Relaxed point defects in InCuMgBeTe4 (I-4)

Each is one defect in a periodic cell, named by the atoms that it adds and removes. Nearby atoms may have rearranged, and its site needn't be the most stable one. Unless it was free, the lattice is the bulk crystal's, which may come from another functional.

One interstitial H atom (Be6Cu6HIn6Mg6Te24, charge +1), loosely relaxed in r2SCAN+rVV10:
49
Lattice="3.0881 -9.2643 -5.9926 3.0881 9.2643 -5.9926 9.2643 -3.0881 5.9926" pbc="T T T"
Mg 6.184 -3.123 -8.976
Be 9.305 -0.082 -8.94
Te 4.636 1.301 -7.578
Te 4.574 -4.887 -7.532
Te 7.761 -1.346 -7.527
Cu 6.27 -6.12 -6.031
In 3.092 -3.075 -5.985
In 9.292 -3.115 -5.983
Cu 6.183 -0.01 -5.99
Cu 12.331 -0.031 -6.009
In 3.104 3.064 -6.007
In 9.254 3.068 -5.963
Cu 6.165 6.142 -6.002
H 5.784 -7.611 -5.771
Te 4.74 -7.9 -4.357
Te 13.628 -4.65 -4.402
Te 7.507 -4.607 -4.396
Te 4.881 -1.595 -4.435
Te 11.047 -1.596 -4.43
Te 7.473 1.562 -4.418
Te 4.864 4.576 -4.437
Mg 9.292 -6.203 -2.964
Mg 3.01 -6.039 -2.964
Be 6.18 -3.087 -2.993
Be 12.356 -3.093 -2.999
Mg 3.079 -0.029 -3.023
Mg 9.272 -0.008 -2.993
Be 6.19 3.105 -3.011
Be 12.329 3.083 -3.01
Mg 9.239 6.155 -3.001
Te 10.83 -10.589 -1.571
Te 7.664 -7.963 -1.552
Te 10.863 -4.398 -1.552
Te 1.51 -1.81 -1.57
Te 7.695 -1.792 -1.558
Te 4.699 1.73 -1.567
Te 10.86 1.759 -1.559
Te 4.695 -4.399 -1.549
Te 7.688 4.367 -1.544
In 12.222 6.048 -0.08
Cu 9.263 -3.11 0.002
In 6.212 -0.044 0.033
Cu 9.265 3.039 0
Te 10.53 -7.66 1.509
Te 4.38 -1.53 1.544
Te 10.583 -1.523 1.543
Te 7.942 -4.672 1.558
Te 7.966 1.478 1.578
Be 9.278 -0.041 2.99

One interstitial H atom (Be6Cu6HIn6Mg6Te24, charge -1), relaxed in r2SCAN+rVV10:
49
Lattice="3.0881 -9.2643 -5.9926 3.0881 9.2643 -5.9926 9.2643 -3.0881 5.9926" pbc="T T T"
Mg 6.207 -3.09 -9.064
Mg 6.475 2.828 -8.822
Be 8.533 0.808 -8.371
H 7.705 1.714 -7.694
Te 4.612 -4.86 -7.635
Te 7.681 -1.34 -7.52
Te 4.553 1.231 -7.537
Cu 6.27 -6.122 -6.139
In 9.312 -3.078 -6.058
In 3.091 -3.193 -5.967
In 3.115 3.066 -6.001
Cu 6.089 -0.085 -5.923
Te 4.935 -7.771 -4.682
Te 7.529 -4.594 -4.501
Te 13.664 -4.603 -4.473
Te 7.5 1.562 -4.477
Te 4.917 4.582 -4.482
Te 4.815 -1.642 -4.388
Te 11.064 -1.611 -4.448
Mg 9.257 -6.237 -3.054
Be 6.232 -3.105 -3.024
Be 12.334 -3.145 -3.001
Mg 3.079 -0.013 -2.963
Mg 9.282 0.003 -3.036
Be 6.225 3.067 -3.042
Te 10.847 -10.601 -1.62
Te 7.717 -7.99 -1.555
Te 10.859 -4.5 -1.572
Te 4.757 -4.371 -1.57
Te 7.759 -1.812 -1.603
Te 4.757 1.737 -1.61
Te 10.879 1.752 -1.579
Te 7.726 4.406 -1.622
Te 1.527 -1.83 -1.548
Cu 9.34 -9.29 0.026
In 6.231 -6.187 -0.031
Cu 3.203 -3.066 0.005
Cu 9.302 -3.148 -0.02
In 6.176 -0.123 -0.009
Cu 9.272 3.076 -0.046
Te 10.592 -1.533 1.536
Te 7.964 1.468 1.486
Te 8.046 -4.742 1.567
Te 4.429 -1.494 1.582
Te 10.711 -7.844 1.655
Mg 6.213 -3.104 2.848
Be 9.266 -0.017 2.948
Be 9.357 -6.269 2.969
In 9.246 -3.114 5.927

One interstitial H atom (Be12Cu12HIn12Mg12Te48, atomic moments summing to 0.7 μB), relaxed in r2SCAN+rVV10:
97
Lattice="-9.2643 -9.2643 -5.9926 9.2643 -9.2643 -5.9926 6.1762 -6.1762 11.9852" pbc="T T T"
Te 1.745 -17.012 -10.48
Mg 0 -15.433 -8.998
Te 1.515 -19.873 -7.567
Te -4.594 -13.659 -7.556
Te 1.57 -13.627 -7.573
Cu -0.006 -18.519 -5.992
In -3.087 -15.436 -6.002
In 3.008 -15.38 -5.951
Cu -6.174 -12.352 -5.999
Cu -0.009 -12.339 -6.006
Cu 6.195 -12.339 -5.998
Te 4.885 -13.935 -4.452
Te 1.351 -10.779 -4.47
Te 7.496 -10.738 -4.465
Te -1.277 -7.77 -4.463
Te 4.881 -7.738 -4.452
Te 1.293 -16.95 -4.412
Te -1.303 -13.93 -4.448
Te -4.88 -10.751 -4.447
Mg 3.152 -18.534 -3.053
Be -6.306 -9.313 -3.057
Be -0.009 -15.435 -2.987
Be 6.158 -15.417 -2.953
Mg -3.11 -12.362 -3.032
Mg 9.237 -12.383 -3.037
Mg 3.113 -12.347 -2.998
Be 0.04 -9.28 -3.046
Be 6.187 -9.247 -3.011
Mg 3.087 -6.181 -2.997
Mg -2.988 -6.352 -2.789
Te 4.671 -22.862 -1.63
Te 1.523 -14.132 -1.566
Te -1.448 -10.619 -1.624
Te 4.686 -10.559 -1.566
Te 1.506 -7.963 -1.568
Te -4.918 -7.942 -1.599
Te 7.688 -7.946 -1.563
Te -1.476 -4.37 -1.551
Te -1.508 -16.735 -1.547
Te 4.661 -16.746 -1.542
Te 7.675 -14.122 -1.536
H -2.088 -7.749 -1.242
Cu -2.834 -8.837 -0.334
Cu 3.105 -21.602 -0.02
In 0.021 -18.522 -0.018
In 6.199 -18.51 0.002
Cu -3.08 -15.42 0.001
Cu 3.089 -15.433 0.013
Cu 9.295 -15.422 0.002
In 0.028 -12.363 0.005
In -6.123 -12.283 -0.017
In 6.181 -12.328 0.014
Cu 3.105 -9.252 -0.007
In 0.006 -6.177 -0.011
Te -4.262 -10.7 1.398
Te 4.405 -20.019 1.548
Te 10.613 -13.81 1.526
Te 1.805 -10.844 1.547
Te 1.779 -17.014 1.559
Te 8.004 -17.027 1.553
Te 4.412 -13.857 1.562
Te -1.77 -13.841 1.557
Te 7.96 -10.826 1.57
Te 4.404 -7.673 1.557
Te 1.796 -4.674 1.551
Te -1.711 -7.639 1.674
Be -3.068 -12.265 2.933
Be 9.315 -18.554 2.981
Be 3.088 -18.523 2.992
Mg 6.204 -15.451 2.993
Mg 0.008 -15.423 2.998
Mg 12.368 -15.422 2.967
Be 3.105 -12.349 3.001
Be 9.291 -12.335 2.985
Mg 0.061 -9.285 3.047
Mg 6.175 -9.253 3.01
Be 3.097 -6.171 3.004
Te 4.584 -17.207 4.43
Te 10.803 -17.216 4.413
Te 7.786 -13.653 4.417
Te 1.585 -13.64 4.43
Te 4.605 -11.04 4.441
Te 10.804 -11.021 4.408
Te 4.603 -4.856 4.437
Te -1.558 -11.039 4.453
Te 1.619 -7.488 4.465
In -3.111 -15.404 5.917
In 3.086 -15.42 5.985
In 9.297 -15.434 5.965
Cu 6.201 -12.352 5.98
Cu 0.043 -12.322 6.022
In 3.089 -9.3 6.04
Te 7.505 -10.765 7.535
Te 4.884 -7.754 7.542
Te 1.399 -10.852 7.637
Be 6.202 -9.251 8.975
Te 7.697 -7.945 10.421
